Relaxed crystal structures

Zn4SeS3 (P-43m), relaxed in r2SCAN:
{"group": "P-43m", "cell": {"a": 5.458}, "sites": [["Zn", "4e", 0.2563, 0.2563, 0.2563], ["Se", "1a", 0, 0, 0], ["S", "3c", 0, 0.5, 0.5]]}

Zn4Te3Se (P-43m), relaxed in r2SCAN:
{"group": "P-43m", "cell": {"a": 6.005}, "sites": [["Zn", "4e", 0.2409, 0.2409, 0.2409], ["Se", "1a", 0, 0, 0], ["Te", "3c", 0, 0.5, 0.5]]}

Cd4TeS3 (P-43m), relaxed in r2SCAN:
{"group": "P-43m", "cell": {"a": 6.043}, "sites": [["Cd", "4e", 0.2644, 0.2644, 0.2644], ["Te", "1a", 0, 0, 0], ["S", "3c", 0, 0.5, 0.5]]}

Zn4TeS3 (P-43m), relaxed in r2SCAN:
{"group": "P-43m", "cell": {"a": 5.575}, "sites": [["Zn", "4e", 0.265, 0.265, 0.265], ["Te", "1a", 0, 0, 0], ["S", "3c", 0, 0.5, 0.5]]}

Cd4SeS3 (P-43m), relaxed in r2SCAN:
{"group": "P-43m", "cell": {"a": 5.937}, "sites": [["Cd", "4e", 0.2559, 0.2559, 0.2559], ["Se", "1a", 0, 0, 0], ["S", "3c", 0, 0.5, 0.5]]}

ZnTe (F-43m), relaxed in r2SCAN:
{"group": "F-43m", "cell": {"a": 6.118}, "sites": [["Zn", "4a", 0, 0, 0], ["Te", "4c", 0.25, 0.25, 0.25]]}

ZnSe (F-43m), relaxed in r2SCAN:
{"group": "F-43m", "cell": {"a": 5.667}, "sites": [["Zn", "4a", 0, 0, 0], ["Se", "4c", 0.25, 0.25, 0.25]]}

Zn4Te3S (P-43m), relaxed in r2SCAN:
{"group": "P-43m", "cell": {"a": 5.936}, "sites": [["Zn", "4e", 0.2339, 0.2339, 0.2339], ["S", "1a", 0, 0, 0], ["Te", "3c", 0, 0.5, 0.5]]}
